Relaxed structures from a DFT study of the reaction Al(CH3)3* → Al(CH3)2* + CH3* on Ru(0001) precovered with 5.9 CH3 per nm²

They can include metastable forms and reference structures, such as a clean host or a free molecule. Learned potentials proposed many of the starting structures, and made any amorphous part.

A slab (C6H18Ru64), relaxed in rev-vdW-DF2 with the first 32 atoms held:
88
Lattice="10.8425 0 0 -5.4212 9.3898 0 0 0 25" pbc="T T F"
Ru 0 1.565 6
Ru 2.711 1.565 6
Ru 5.421 1.565 6
Ru 8.132 1.565 6
Ru -1.355 3.912 6
Ru 1.355 3.912 6
Ru 4.066 3.912 6
Ru 6.777 3.912 6
Ru -2.711 6.26 6
Ru 0 6.26 6
Ru 2.711 6.26 6
Ru 5.421 6.26 6
Ru -4.066 8.607 6
Ru -1.355 8.607 6
Ru 1.355 8.607 6
Ru 4.066 8.607 6
Ru 1.355 0.783 8.138
Ru 4.066 0.783 8.138
Ru 6.777 0.783 8.138
Ru 9.487 0.783 8.138
Ru 0 3.13 8.138
Ru 2.711 3.13 8.138
Ru 5.421 3.13 8.138
Ru 8.132 3.13 8.138
Ru -1.355 5.477 8.138
Ru 1.355 5.477 8.138
Ru 4.066 5.477 8.138
Ru 6.777 5.477 8.138
Ru -2.711 7.825 8.138
Ru 0 7.825 8.138
Ru 2.711 7.825 8.138
Ru 5.421 7.825 8.138
Ru 6.783 3.897 10.247
Ru 4.075 8.596 10.248
Ru 0.011 1.575 10.252
Ru 2.723 1.557 10.264
Ru 5.407 1.556 10.257
Ru 8.152 1.573 10.256
Ru -1.332 3.902 10.259
Ru 1.339 3.901 10.289
Ru 4.084 3.907 10.265
Ru -2.701 6.263 10.281
Ru 0.009 6.26 10.264
Ru 2.722 6.256 10.26
Ru 5.435 6.274 10.259
Ru -4.066 8.604 10.282
Ru -1.342 8.602 10.28
Ru 1.351 8.59 10.268
Ru 6.781 0.739 12.32
Ru 1.353 0.842 12.326
Ru 4.084 0.768 12.32
Ru 9.455 0.754 12.311
Ru 5.451 3.11 12.34
Ru 8.1 3.125 12.326
Ru 2.758 3.177 12.325
Ru 6.77 5.412 12.312
Ru -1.315 5.452 12.337
Ru 1.419 5.493 12.342
Ru 4.061 5.478 12.315
Ru -0.013 7.821 12.321
Ru 2.716 7.87 12.332
Ru 5.491 7.803 12.365
Ru -2.726 7.852 12.363
Ru 0.007 3.143 12.583
C 6.727 3.786 14.084
C 2.852 4.782 14.061
C 2.68 9.356 14.051
H 1.392 1.018 14.245
H -1.322 5.332 14.248
C -4.284 7.652 14.249
C 0.698 1.939 14.276
C -0.71 4.342 14.272
H -3.157 7.817 14.363
H 7.18 0.47 14.454
H 8.976 0.482 14.51
H 7.561 3.185 14.516
H 5.791 3.286 14.461
H 2.892 3.757 14.499
H 1.985 5.319 14.513
H 3.762 5.314 14.455
H 2.667 8.321 14.485
H 6.769 4.784 14.565
H 6.362 6.713 14.784
H -4.722 8.48 14.83
H -0.175 1.597 14.854
H 1.285 2.612 14.917
H -1.359 3.684 14.868
H 0.151 4.623 14.894
